Relaxed structures from a DFT study of Cl on N's site in free-standing monolayer ZrNCl (β)

They can include metastable forms and reference structures, such as a clean host or a free molecule. Learned potentials proposed many of the starting structures, and made any amorphous part.

A slab (Cl55N53Zr54, charge +2), relaxed in rev-vdW-DF2:
162
Lattice="16.242 9.3773 0 -16.242 9.3773 0 0 0 22" pbc="T T F"
Cl 0.011 2.077 7.849
Cl 3.598 2.077 7.849
Cl -9.028 5.224 7.836
Cl -5.386 5.194 7.839
Cl 8.996 5.194 7.839
Cl -14.437 8.348 7.849
Cl -7.234 8.333 7.836
Cl -3.598 8.319 7.825
Cl 0.01 8.324 7.836
Cl 3.6 8.324 7.837
Cl 7.208 8.319 7.825
Cl 10.843 8.333 7.836
Cl -5.434 11.46 7.825
Cl -1.796 11.479 7.825
Cl 1.805 11.493 7.839
Cl 5.405 11.479 7.825
Cl 9.043 11.46 7.825
Cl -3.604 14.601 7.836
Cl -3.548 2.073 7.874
Cl -1.765 5.161 7.873
Cl 1.805 5.15 7.896
Cl 5.374 5.162 7.874
Cl -10.879 8.365 7.895
Cl 14.488 8.365 7.895
Cl -9.085 11.451 7.873
Cl 0.022 14.645 7.874
Cl 3.587 14.645 7.874
Zr 1.805 1.042 9.487
Zr -7.204 4.161 9.62
Zr -9.006 7.283 9.644
Zr -5.401 7.284 9.62
Zr -1.803 7.302 9.625
Zr 1.805 7.314 9.644
Zr 5.413 7.302 9.626
Zr 9.01 7.284 9.621
Zr 12.615 7.283 9.644
Zr -7.212 10.414 9.625
Zr -3.609 10.419 9.609
Zr 0.002 10.435 9.621
Zr 3.607 10.435 9.621
Zr 7.219 10.419 9.609
Zr 10.821 10.414 9.625
Zr -5.429 13.539 9.62
Zr -1.813 13.542 9.625
Zr 5.422 13.542 9.625
Zr -3.589 4.156 9.654
Zr 0.014 4.176 9.699
Zr 3.596 4.176 9.7
Zr 7.198 4.156 9.654
Zr -12.619 7.301 9.699
Zr -10.828 10.403 9.699
Zr 14.437 10.403 9.699
Zr 1.805 13.568 9.654
Zr -0.014 16.679 9.699
N -5.392 3.121 10.095
N -10.816 6.247 10.114
N -7.204 6.243 10.086
N -3.594 6.235 10.095
N 7.204 6.235 10.095
N 10.813 6.243 10.086
N 0.002 6.264 10.114
N 3.607 6.264 10.114
N -9.014 9.369 10.114
N -5.407 9.367 10.076
N -1.799 9.388 10.076
N 1.805 9.395 10.087
N 5.409 9.388 10.076
N 9.016 9.367 10.076
N 12.623 9.369 10.114
N -7.24 12.498 10.095
N -3.621 12.502 10.076
N 0.007 12.524 10.095
N 3.603 12.524 10.095
N 7.231 12.502 10.076
N -1.817 15.625 10.114
N 0.045 0.026 10.223
N -1.76 3.1 10.169
N 1.804 3.074 10.224
N 5.369 3.1 10.168
N -12.678 9.404 10.223
N 1.805 15.681 10.169
N -7.206 4.159 11.796
N -3.597 4.16 11.829
N 7.206 4.16 11.829
N -8.994 7.276 11.823
N -5.4 7.287 11.796
N -1.822 7.324 11.803
N 1.805 7.328 11.822
N 5.431 7.325 11.803
N 9.009 7.287 11.797
N 12.603 7.276 11.823
N -7.183 10.418 11.803
N -3.609 10.419 11.787
N -0.002 10.434 11.796
N 3.611 10.434 11.797
N 7.219 10.419 11.787
N 10.792 10.418 11.803
N -5.426 13.536 11.797
N -1.823 13.515 11.803
N 5.433 13.515 11.803
N 1.804 13.559 11.829
N -0.007 4.252 11.886
N 3.616 4.252 11.886
N -10.751 10.383 11.886
N 14.361 10.383 11.886
N -0.069 16.623 11.886
N 3.679 16.623 11.886
Cl 1.804 1.042 12.06
Zr -1.829 3.14 12.327
Zr 5.439 3.14 12.327
Zr -7.189 6.234 12.263
Zr 10.798 6.234 12.263
Zr -3.61 6.259 12.27
Zr -0.03 6.349 12.288
Zr 3.64 6.349 12.288
Zr 7.219 6.259 12.27
Zr -8.924 9.355 12.288
Zr -5.388 9.368 12.256
Zr -1.81 9.404 12.256
Zr 1.805 9.412 12.263
Zr 5.419 9.404 12.256
Zr 8.997 9.368 12.256
Zr 12.533 9.355 12.288
Zr -7.212 12.5 12.27
Zr -3.63 12.485 12.256
Zr -0.006 12.499 12.271
Zr 3.615 12.499 12.271
Zr 7.239 12.485 12.256
Zr 10.822 12.5 12.27
Zr -1.874 15.554 12.288
Zr 1.804 15.6 12.327
Zr 5.483 15.554 12.288
Zr 1.804 3.462 12.447
Zr -12.341 9.21 12.448
Zr 15.95 9.208 12.448
Cl -0.061 2.12 14.14
Cl -5.409 5.207 14.063
Cl -1.822 5.245 14.088
Cl 5.431 5.245 14.088
Cl 9.018 5.207 14.063
Cl -7.172 8.324 14.073
Cl -3.606 8.345 14.058
Cl 7.216 8.346 14.058
Cl 10.782 8.324 14.072
Cl -0.013 8.382 14.072
Cl 3.622 8.382 14.072
Cl -12.571 11.495 14.14
Cl -8.983 11.458 14.088
Cl -5.407 11.453 14.058
Cl -1.815 11.459 14.058
Cl 1.804 11.467 14.063
Cl 5.424 11.459 14.058
Cl 9.016 11.454 14.058
Cl 12.593 11.458 14.088
Cl -3.643 14.553 14.073
Cl -0.023 14.554 14.089
Cl 3.632 14.554 14.088
Cl 7.252 14.553 14.073
Cl 1.805 17.643 14.141
Cl 1.804 5.359 14.174
Cl -10.698 8.261 14.174
Cl 14.308 8.26 14.175

A slab (Cl97N95Zr96, charge +2), relaxed in r2SCAN+rVV10:
288
Lattice="21.6223 12.4836 0 -21.6223 12.4836 0 0 0 22" pbc="T T F"
Cl -8.99 5.197 7.815
Cl -5.361 5.176 7.846
Cl 8.964 5.176 7.846
Cl -10.819 8.327 7.818
Cl -7.194 8.308 7.815
Cl -3.583 8.288 7.829
Cl 0.01 8.284 7.846
Cl 3.593 8.284 7.846
Cl 7.186 8.288 7.829
Cl 10.798 8.308 7.815
Cl 14.423 8.327 7.817
Cl -14.443 8.351 7.846
Cl -9.021 11.441 7.812
Cl -5.4 11.433 7.806
Cl -1.794 11.435 7.812
Cl 1.802 11.434 7.818
Cl 5.398 11.435 7.812
Cl 9.004 11.433 7.806
Cl 12.624 11.441 7.812
Cl -12.652 11.453 7.846
Cl 16.255 11.453 7.846
Cl -10.851 14.563 7.829
Cl -7.219 14.565 7.806
Cl -3.598 14.574 7.805
Cl 0.006 14.584 7.815
Cl 3.598 14.584 7.815
Cl 7.201 14.574 7.806
Cl 10.823 14.565 7.805
Cl 14.455 14.563 7.829
Cl -9.029 17.681 7.815
Cl -5.402 17.696 7.812
Cl -1.782 17.721 7.829
Cl 1.802 17.737 7.846
Cl 5.386 17.721 7.829
Cl 9.006 17.696 7.812
Cl -3.576 20.834 7.846
Cl -3.529 2.071 7.897
Cl 0.018 2.07 7.886
Cl 3.586 2.07 7.886
Cl -1.756 5.141 7.897
Cl 1.802 5.128 7.925
Cl 5.359 5.141 7.897
Cl -19.82 11.464 7.886
Cl -16.28 11.48 7.925
Cl 19.884 11.48 7.925
Cl -14.49 14.554 7.897
Cl 0.029 20.876 7.897
Cl 3.575 20.876 7.897
Zr 1.802 1.04 9.531
Zr -7.197 4.158 9.622
Zr -12.605 7.276 9.616
Zr -9.001 7.277 9.606
Zr -5.398 7.274 9.622
Zr -1.804 7.288 9.641
Zr 5.408 7.288 9.642
Zr 9.001 7.274 9.622
Zr 12.604 7.277 9.606
Zr -10.802 10.399 9.616
Zr -7.201 10.398 9.602
Zr -3.603 10.407 9.606
Zr -0.001 10.413 9.616
Zr 3.605 10.413 9.616
Zr 7.207 10.407 9.606
Zr 10.805 10.398 9.602
Zr 14.405 10.399 9.616
Zr -12.606 13.523 9.642
Zr -9.006 13.521 9.606
Zr -5.406 13.524 9.596
Zr -1.801 13.532 9.602
Zr 1.802 13.534 9.606
Zr 5.404 13.532 9.602
Zr 9.009 13.524 9.596
Zr 12.61 13.521 9.606
Zr 16.21 13.523 9.641
Zr -10.822 16.642 9.622
Zr -7.215 16.642 9.602
Zr -3.607 16.644 9.606
Zr 7.211 16.644 9.606
Zr 10.819 16.642 9.602
Zr 0.003 16.656 9.622
Zr 3.601 16.656 9.622
Zr -5.414 19.76 9.615
Zr -1.806 19.761 9.641
Zr 5.41 19.761 9.642
Zr -3.586 4.151 9.676
Zr 0.013 4.169 9.732
Zr 3.591 4.169 9.733
Zr 7.19 4.151 9.677
Zr 1.802 7.299 9.664
Zr -18.006 10.41 9.732
Zr -14.4 10.395 9.664
Zr 18.004 10.395 9.664
Zr -16.217 13.509 9.732
Zr 19.82 13.51 9.732
Zr 1.802 19.786 9.677
Zr -0.012 22.894 9.732
N -5.385 3.119 10.109
N -10.803 6.238 10.064
N -7.196 6.235 10.074
N -3.592 6.224 10.109
N 7.196 6.224 10.109
N 10.8 6.235 10.074
N 0 6.251 10.137
N 3.603 6.251 10.137
N -16.209 9.358 10.137
N -12.604 9.358 10.088
N -9.002 9.357 10.064
N -5.398 9.354 10.066
N -1.8 9.368 10.077
N 1.802 9.373 10.088
N 5.404 9.368 10.078
N 9.001 9.354 10.066
N 12.605 9.357 10.064
N 16.208 9.358 10.088
N -14.407 12.479 10.137
N -10.807 12.48 10.077
N -7.205 12.479 10.057
N -3.601 12.488 10.057
N 0.001 12.493 10.064
N 3.603 12.493 10.064
N 7.205 12.488 10.057
N 10.809 12.479 10.057
N 14.411 12.479 10.077
N 18.011 12.479 10.137
N -12.634 15.603 10.109
N -9.02 15.602 10.066
N -5.411 15.605 10.057
N -1.799 15.616 10.066
N 1.802 15.617 10.074
N 5.402 15.615 10.066
N 9.014 15.605 10.057
N 12.624 15.602 10.066
N -7.216 18.722 10.064
N -3.609 18.724 10.077
N 0.009 18.744 10.109
N 3.595 18.744 10.109
N 7.213 18.724 10.077
N -1.81 21.842 10.137
N -1.757 3.095 10.199
N 5.361 3.095 10.2
N 1.802 21.898 10.2
N 0.047 0.027 10.258
N 1.801 3.067 10.258
N -18.066 12.511 10.257
N -7.208 4.16 11.791
N -3.598 4.158 11.845
N 7.201 4.157 11.846
N -9.002 7.278 11.776
N -5.405 7.284 11.791
N -1.824 7.317 11.813
N 1.802 7.32 11.837
N 5.428 7.317 11.814
N 9.008 7.284 11.791
N 12.605 7.278 11.775
N -14.383 10.384 11.837
N -10.792 10.397 11.786
N -7.2 10.401 11.771
N -3.61 10.417 11.775
N -0.004 10.423 11.785
N 3.608 10.423 11.786
N 7.214 10.417 11.775
N 10.804 10.401 11.771
N 14.396 10.397 11.785
N 17.986 10.384 11.836
N -12.571 13.526 11.814
N -8.994 13.523 11.775
N -5.406 13.524 11.766
N -1.804 13.531 11.771
N 1.802 13.533 11.776
N 5.408 13.531 11.771
N 9.009 13.524 11.766
N 12.598 13.523 11.775
N 16.175 13.526 11.813
N -10.81 16.643 11.791
N -7.212 16.64 11.771
N -3.612 16.633 11.775
N -0.002 16.645 11.791
N 3.605 16.645 11.791
N 7.216 16.632 11.775
N 10.816 16.639 11.771
N -1.821 19.729 11.813
N 5.425 19.728 11.814
N -5.42 19.752 11.785
N 1.802 19.773 11.846
N 9.024 19.752 11.785
N -0.006 4.249 11.913
N 3.61 4.248 11.913
N -16.138 13.486 11.913
N 19.742 13.485 11.913
N -0.072 22.838 11.913
N 3.676 22.838 11.914
Cl 1.802 1.04 12.111
Zr -7.21 6.243 12.244
Zr 10.814 6.243 12.244
Zr -8.992 9.356 12.235
Zr -5.406 9.37 12.237
Zr -1.816 9.404 12.249
Zr 5.42 9.404 12.25
Zr 9.01 9.37 12.237
Zr 12.596 9.356 12.235
Zr -10.768 12.475 12.249
Zr -7.196 12.481 12.229
Zr -3.607 12.495 12.229
Zr -0.003 12.502 12.235
Zr 3.606 12.502 12.235
Zr 7.211 12.495 12.229
Zr 10.8 12.481 12.229
Zr 14.372 12.475 12.249
Zr -9.003 15.601 12.237
Zr -5.414 15.596 12.229
Zr -1.808 15.601 12.237
Zr 1.802 15.602 12.244
Zr 5.412 15.6 12.237
Zr 9.017 15.596 12.229
Zr 12.606 15.601 12.237
Zr -7.222 18.714 12.235
Zr -3.632 18.692 12.249
Zr 7.236 18.692 12.249
Zr 10.826 18.714 12.235
Zr -1.836 3.141 12.349
Zr 5.44 3.14 12.35
Zr -3.621 6.261 12.276
Zr -0.036 6.348 12.303
Zr 3.639 6.348 12.303
Zr 7.225 6.261 12.276
Zr -12.571 9.338 12.257
Zr 16.174 9.338 12.257
Zr 1.802 9.412 12.257
Zr -14.305 12.461 12.303
Zr 17.909 12.461 12.303
Zr -12.588 15.61 12.276
Zr 16.191 15.61 12.276
Zr -0.008 18.701 12.276
Zr 3.612 18.701 12.276
Zr -1.876 21.762 12.303
Zr 1.802 21.807 12.349
Zr 5.48 21.762 12.303
Zr 1.801 3.462 12.472
Zr -17.723 12.314 12.473
Zr 21.328 12.313 12.472
Cl -10.79 8.31 14.041
Cl -7.206 8.325 14.035
Cl 10.809 8.325 14.035
Cl 14.394 8.31 14.041
Cl -8.987 11.439 14.036
Cl -5.405 11.45 14.028
Cl 9.009 11.45 14.028
Cl 12.591 11.439 14.035
Cl -1.81 11.465 14.036
Cl 1.802 11.467 14.041
Cl 5.413 11.465 14.036
Cl -7.202 14.561 14.028
Cl -3.609 14.562 14.028
Cl -0.003 14.565 14.035
Cl 3.607 14.564 14.035
Cl 7.213 14.561 14.028
Cl 10.806 14.561 14.028
Cl -9.008 17.682 14.035
Cl -5.42 17.668 14.035
Cl 9.024 17.668 14.036
Cl 12.612 17.682 14.035
Cl -5.421 5.211 14.058
Cl -1.828 5.246 14.102
Cl 5.432 5.246 14.103
Cl 9.025 5.211 14.058
Cl -3.618 8.347 14.051
Cl 7.221 8.347 14.051
Cl -0.017 8.382 14.075
Cl 3.621 8.382 14.075
Cl -12.553 11.429 14.075
Cl 16.156 11.428 14.075
Cl -14.363 14.565 14.103
Cl -10.783 14.564 14.051
Cl 14.387 14.564 14.051
Cl 17.967 14.565 14.102
Cl -1.817 17.661 14.051
Cl 1.802 17.667 14.058
Cl 5.42 17.661 14.051
Cl -3.647 20.761 14.075
Cl -0.026 20.761 14.103
Cl 3.63 20.761 14.103
Cl 7.25 20.761 14.075
Cl -0.072 2.123 14.171
Cl 3.676 2.121 14.171
Cl 1.801 5.357 14.194
Cl -16.082 11.366 14.195
Cl 19.686 11.365 14.194
Cl 1.801 23.844 14.172

A slab (Cl55N53Zr54, charge +1, net moment 1 μB), relaxed in rev-vdW-DF2:
162
Lattice="16.242 9.3773 0 -16.242 9.3773 0 0 0 22" pbc="T T F"
Cl -9.028 5.225 7.834
Cl -5.385 5.194 7.832
Cl 8.995 5.194 7.834
Cl -7.234 8.333 7.834
Cl -3.598 8.319 7.821
Cl 0.01 8.325 7.829
Cl 3.599 8.325 7.832
Cl 7.207 8.32 7.82
Cl 10.841 8.333 7.829
Cl -5.434 11.46 7.819
Cl -1.797 11.478 7.82
Cl 1.805 11.493 7.834
Cl 5.405 11.479 7.818
Cl 9.043 11.46 7.821
Cl -3.606 14.6 7.832
Cl -3.549 2.073 7.869
Cl 0.015 2.076 7.851
Cl 3.594 2.075 7.854
Cl -1.764 5.162 7.87
Cl 1.805 5.15 7.895
Cl 5.374 5.164 7.867
Cl -14.437 8.353 7.854
Cl -10.88 8.366 7.897
Cl 14.489 8.365 7.894
Cl -9.085 11.45 7.873
Cl 0.02 14.643 7.867
Cl 3.588 14.646 7.873
Zr 1.805 1.042 9.505
Zr -7.202 4.163 9.624
Zr -5.401 7.281 9.624
Zr -1.802 7.304 9.628
Zr 1.803 7.316 9.647
Zr 5.413 7.302 9.629
Zr 9.011 7.285 9.623
Zr 12.612 7.283 9.647
Zr -7.209 10.415 9.631
Zr -3.611 10.42 9.612
Zr 0.002 10.434 9.623
Zr 3.609 10.437 9.624
Zr 7.217 10.421 9.612
Zr 10.82 10.412 9.629
Zr -5.43 13.536 9.624
Zr -1.812 13.542 9.629
Zr 5.423 13.539 9.631
Zr -3.59 4.156 9.657
Zr 0.014 4.175 9.705
Zr 3.599 4.179 9.705
Zr 7.196 4.157 9.658
Zr -12.616 7.303 9.711
Zr -9.009 7.285 9.652
Zr -10.828 10.4 9.711
Zr 14.437 10.404 9.704
Zr 1.803 13.57 9.658
Zr -0.015 16.674 9.705
N -5.392 3.117 10.09
N -7.204 6.243 10.082
N -3.591 6.236 10.09
N 7.206 6.238 10.09
N 0.001 6.263 10.109
N 3.604 6.272 10.109
N -9.007 9.371 10.112
N -5.406 9.363 10.072
N -1.803 9.39 10.072
N 1.807 9.398 10.082
N 5.409 9.387 10.072
N 9.013 9.369 10.072
N 12.623 9.37 10.109
N -7.242 12.5 10.091
N -3.62 12.503 10.072
N 0.005 12.52 10.09
N 3.6 12.525 10.091
N 7.235 12.503 10.072
N -5.431 15.617 10.082
N -1.824 15.624 10.109
N 5.428 15.617 10.111
N -1.763 3.101 10.162
N 1.81 3.076 10.222
N 5.37 3.1 10.163
N -16.197 9.397 10.222
N -12.683 9.406 10.225
N 1.804 15.68 10.163
N -3.592 4.158 11.828
N -8.982 7.27 11.825
N -5.398 7.292 11.797
N -1.826 7.324 11.802
N 1.81 7.329 11.822
N 5.432 7.332 11.803
N 9.005 7.286 11.796
N -7.186 10.415 11.804
N -3.605 10.417 11.787
N -0.003 10.439 11.796
N 3.607 10.432 11.797
N 7.222 10.417 11.787
N 10.791 10.423 11.803
N -9.025 13.539 11.829
N -5.426 13.541 11.797
N -1.829 13.51 11.803
N 5.434 13.519 11.804
N 9.033 13.531 11.797
N 1.809 13.55 11.829
N -3.637 16.649 11.823
N -0.014 4.262 11.884
N 3.611 4.253 11.887
N -10.749 10.406 11.892
N 14.349 10.383 11.885
N -0.074 16.626 11.888
N 3.661 16.607 11.891
Cl -14.43 10.414 12.083
Zr -1.808 9.403 12.25
Zr 5.419 9.407 12.25
Zr 9 9.368 12.25
Zr -3.633 12.484 12.25
Zr -1.823 3.137 12.319
Zr 5.439 3.148 12.321
Zr -7.184 6.232 12.257
Zr 10.797 6.237 12.257
Zr -3.61 6.256 12.264
Zr 3.641 6.349 12.281
Zr 7.216 6.258 12.263
Zr -0.029 6.351 12.281
Zr -8.932 9.354 12.28
Zr -5.389 9.37 12.25
Zr 1.802 9.412 12.257
Zr 12.532 9.353 12.281
Zr -7.21 12.497 12.264
Zr -0.007 12.502 12.263
Zr 3.618 12.499 12.264
Zr 7.237 12.485 12.25
Zr 10.824 12.502 12.264
Zr -1.873 15.553 12.282
Zr 1.798 15.596 12.321
Zr 5.48 15.561 12.28
Zr 1.803 3.455 12.433
Zr -12.327 9.2 12.444
Zr 15.955 9.214 12.434
Cl -5.407 5.206 14.067
Cl -1.823 5.249 14.089
Cl 9.019 5.208 14.064
Cl 5.432 5.251 14.092
Cl -7.171 8.324 14.072
Cl -3.606 8.346 14.059
Cl 7.216 8.347 14.059
Cl 10.78 8.324 14.076
Cl -0.013 8.382 14.075
Cl 3.622 8.382 14.073
Cl -12.561 11.5 14.147
Cl -8.978 11.462 14.091
Cl -5.405 11.453 14.062
Cl -1.815 11.457 14.059
Cl 1.804 11.465 14.064
Cl 5.425 11.457 14.062
Cl 9.016 11.453 14.059
Cl 12.59 11.458 14.09
Cl 3.632 14.547 14.091
Cl -3.643 14.552 14.074
Cl -0.026 14.55 14.093
Cl 7.252 14.551 14.073
Cl 1.812 17.629 14.148
Cl -0.067 2.125 14.151
Cl 1.803 5.357 14.17
Cl -10.692 8.256 14.182
Cl 14.31 8.263 14.172

A slab (Cl97N95Zr96, charge +1, net moment 1 μB), relaxed in r2SCAN+rVV10:
288
Lattice="21.6223 12.4836 0 -21.6223 12.4836 0 0 0 22" pbc="T T F"
Cl -8.989 5.196 7.81
Cl -5.363 5.177 7.84
Cl 8.968 5.178 7.841
Cl -14.438 8.347 7.842
Cl -10.814 8.324 7.812
Cl -7.193 8.308 7.81
Cl -3.584 8.292 7.824
Cl 0.009 8.292 7.837
Cl 3.594 8.293 7.839
Cl 7.189 8.294 7.823
Cl 10.798 8.309 7.809
Cl 14.418 8.325 7.812
Cl -9.017 11.439 7.808
Cl -5.4 11.434 7.8
Cl -1.795 11.438 7.807
Cl 1.802 11.44 7.812
Cl 5.399 11.439 7.806
Cl 9.004 11.436 7.801
Cl 12.621 11.44 7.807
Cl -12.646 11.451 7.842
Cl 16.247 11.451 7.837
Cl -10.846 14.563 7.823
Cl -7.218 14.563 7.801
Cl -3.6 14.572 7.801
Cl 0.005 14.582 7.809
Cl 3.599 14.583 7.81
Cl 7.203 14.573 7.801
Cl 10.822 14.564 7.8
Cl 14.451 14.563 7.824
Cl -9.028 17.68 7.81
Cl -5.405 17.693 7.806
Cl -1.787 17.715 7.823
Cl 1.802 17.732 7.841
Cl 5.389 17.716 7.823
Cl 9.009 17.694 7.808
Cl -3.584 20.829 7.839
Cl -3.534 2.071 7.89
Cl 0.018 2.071 7.884
Cl 3.584 2.07 7.886
Cl -1.757 5.146 7.89
Cl 1.802 5.134 7.92
Cl 5.362 5.149 7.889
Cl -19.821 11.466 7.886
Cl -16.276 11.478 7.924
Cl 19.878 11.478 7.919
Cl -14.486 14.554 7.894
Cl 0.024 20.87 7.889
Cl 3.577 20.873 7.894
Zr 1.802 1.04 9.543
Zr -7.197 4.159 9.623
Zr -12.603 7.276 9.618
Zr -9.001 7.277 9.608
Zr -5.398 7.274 9.623
Zr -1.804 7.291 9.641
Zr 5.409 7.29 9.641
Zr 9.002 7.276 9.622
Zr 12.603 7.277 9.607
Zr -10.801 10.397 9.618
Zr -7.2 10.398 9.604
Zr -3.604 10.408 9.607
Zr -0.001 10.415 9.616
Zr 3.606 10.416 9.616
Zr 7.207 10.409 9.606
Zr 10.804 10.398 9.603
Zr 14.404 10.399 9.616
Zr -12.604 13.523 9.644
Zr -9.007 13.521 9.608
Zr -5.406 13.523 9.598
Zr -1.801 13.532 9.603
Zr 1.801 13.535 9.607
Zr 5.405 13.532 9.603
Zr 9.01 13.525 9.598
Zr 12.609 13.522 9.607
Zr 16.208 13.521 9.641
Zr -10.821 16.641 9.623
Zr -7.215 16.641 9.603
Zr -3.609 16.643 9.606
Zr 7.211 16.644 9.608
Zr 10.819 16.641 9.604
Zr 0.002 16.654 9.622
Zr 3.602 16.656 9.623
Zr -5.416 19.758 9.616
Zr -1.807 19.759 9.641
Zr 5.411 19.758 9.644
Zr -3.587 4.152 9.675
Zr 0.012 4.169 9.733
Zr 3.594 4.173 9.733
Zr 7.189 4.152 9.677
Zr 1.801 7.302 9.663
Zr -18.004 10.41 9.739
Zr -14.402 10.396 9.669
Zr 18 10.393 9.663
Zr -16.216 13.507 9.74
Zr 19.819 13.51 9.732
Zr 1.8 19.785 9.677
Zr -0.015 22.889 9.733
N -5.387 3.118 10.104
N -10.801 6.235 10.063
N -7.198 6.236 10.072
N -3.592 6.227 10.104
N 7.199 6.23 10.104
N 10.801 6.235 10.072
N -0.001 6.255 10.13
N 3.602 6.262 10.131
N -12.6 9.356 10.085
N -8.998 9.357 10.063
N -5.398 9.354 10.065
N -1.802 9.372 10.074
N 1.803 9.38 10.084
N 5.405 9.372 10.074
N 9.001 9.358 10.064
N 12.605 9.358 10.062
N 16.203 9.353 10.084
N -14.397 12.479 10.134
N -10.803 12.477 10.076
N -7.205 12.48 10.056
N -3.601 12.489 10.055
N 0 12.493 10.062
N 3.602 12.496 10.062
N 7.207 12.49 10.055
N 10.808 12.479 10.055
N 14.406 12.479 10.074
N 18.007 12.477 10.13
N -12.631 15.605 10.105
N -9.017 15.603 10.065
N -5.411 15.602 10.055
N -1.802 15.614 10.064
N 1.803 15.616 10.072
N 5.404 15.612 10.065
N 9.014 15.605 10.056
N 12.624 15.602 10.065
N -7.219 18.721 10.062
N -3.612 18.722 10.074
N 0.006 18.738 10.103
N 3.594 18.741 10.105
N 7.218 18.722 10.075
N -1.82 21.838 10.13
N 5.419 21.834 10.134
N -1.762 3.097 10.19
N 5.363 3.098 10.191
N 1.799 21.894 10.191
N 1.806 3.071 10.252
N -21.578 12.504 10.251
N -18.068 12.512 10.254
N -3.597 4.158 11.842
N -9 7.277 11.778
N -5.406 7.286 11.791
N -1.828 7.32 11.812
N 1.805 7.325 11.834
N 5.43 7.326 11.812
N 9.01 7.285 11.791
N 12.607 7.278 11.777
N -14.37 10.377 11.839
N -10.788 10.399 11.788
N -7.201 10.401 11.773
N -3.61 10.417 11.777
N -0.005 10.426 11.786
N 3.607 10.424 11.786
N 7.217 10.418 11.776
N 10.804 10.404 11.772
N 14.392 10.396 11.786
N -12.57 13.523 11.814
N -8.991 13.522 11.777
N -5.405 13.525 11.768
N -1.806 13.53 11.772
N 1.803 13.531 11.777
N 5.409 13.531 11.773
N 9.009 13.523 11.768
N 12.598 13.522 11.777
N 16.171 13.528 11.812
N -14.409 16.646 11.844
N -10.807 16.647 11.792
N -7.212 16.639 11.773
N -3.612 16.63 11.776
N -0.003 16.643 11.791
N 3.604 16.64 11.792
N 7.218 16.63 11.777
N 10.816 16.64 11.773
N 14.411 16.643 11.791
N -1.827 19.723 11.813
N 5.427 19.729 11.814
N 9.024 19.747 11.788
N -5.422 19.753 11.786
N 1.804 19.76 11.844
N -3.639 22.863 11.835
N -0.014 4.259 11.908
N 3.605 4.253 11.911
N -16.133 13.511 11.917
N 19.729 13.486 11.909
N -0.079 22.84 11.912
N 3.657 22.819 11.916
Cl -19.812 13.518 12.125
Zr -7.209 6.242 12.243
Zr 10.814 6.244 12.243
Zr -8.992 9.356 12.235
Zr -5.406 9.37 12.236
Zr -1.815 9.403 12.247
Zr 5.42 9.405 12.247
Zr 9.011 9.37 12.236
Zr 12.595 9.356 12.234
Zr -10.769 12.477 12.248
Zr -7.196 12.48 12.229
Zr -3.608 12.494 12.229
Zr -0.003 12.503 12.234
Zr 3.607 12.502 12.234
Zr 7.21 12.495 12.229
Zr 10.8 12.482 12.229
Zr 14.373 12.475 12.247
Zr -9.003 15.601 12.236
Zr -5.414 15.596 12.229
Zr -1.808 15.6 12.236
Zr 1.801 15.601 12.243
Zr 5.412 15.601 12.236
Zr 9.018 15.596 12.229
Zr 12.606 15.601 12.236
Zr -7.221 18.713 12.234
Zr -3.633 18.692 12.247
Zr 7.234 18.693 12.248
Zr 10.826 18.714 12.235
Zr -1.83 3.137 12.341
Zr 5.44 3.148 12.343
Zr -3.62 6.259 12.271
Zr -0.034 6.349 12.296
Zr 3.639 6.349 12.296
Zr 7.223 6.262 12.271
Zr -12.568 9.337 12.255
Zr 16.173 9.339 12.254
Zr 1.801 9.412 12.254
Zr -14.312 12.461 12.296
Zr 17.908 12.459 12.297
Zr -12.587 15.608 12.272
Zr 16.194 15.61 12.271
Zr -0.009 18.702 12.271
Zr 3.613 18.701 12.272
Zr -1.877 21.762 12.297
Zr 1.795 21.803 12.343
Zr 5.477 21.768 12.296
Zr 1.801 3.452 12.457
Zr -17.709 12.304 12.468
Zr 21.334 12.319 12.458
Cl -10.785 8.307 14.048
Cl -7.204 8.325 14.04
Cl 10.81 8.327 14.04
Cl 14.392 8.31 14.045
Cl -8.982 11.439 14.041
Cl 12.589 11.439 14.04
Cl -5.404 11.45 14.034
Cl -1.811 11.466 14.04
Cl 1.801 11.47 14.045
Cl 5.414 11.467 14.041
Cl 9.009 11.451 14.033
Cl -7.2 14.56 14.034
Cl -3.61 14.561 14.033
Cl -0.005 14.563 14.04
Cl 3.607 14.562 14.039
Cl 7.214 14.56 14.034
Cl 10.806 14.559 14.034
Cl -9.006 17.683 14.039
Cl -5.422 17.666 14.041
Cl 9.026 17.664 14.041
Cl 12.612 17.681 14.04
Cl -5.424 5.212 14.06
Cl 9.03 5.215 14.06
Cl -1.833 5.252 14.102
Cl 5.435 5.256 14.104
Cl -3.619 8.35 14.053
Cl -0.018 8.387 14.077
Cl 3.622 8.387 14.076
Cl 7.224 8.352 14.054
Cl -12.547 11.429 14.076
Cl 16.151 11.428 14.078
Cl -14.353 14.571 14.105
Cl -10.777 14.565 14.055
Cl 14.383 14.564 14.053
Cl 17.959 14.567 14.103
Cl -1.819 17.656 14.054
Cl 1.8 17.66 14.061
Cl 5.422 17.655 14.056
Cl 3.628 20.749 14.105
Cl -3.651 20.758 14.076
Cl -0.031 20.753 14.105
Cl 7.253 20.756 14.076
Cl -0.077 2.127 14.176
Cl 3.682 2.126 14.173
Cl 1.799 5.358 14.186
Cl -16.073 11.36 14.2
Cl 19.685 11.368 14.189
Cl 1.806 23.835 14.174
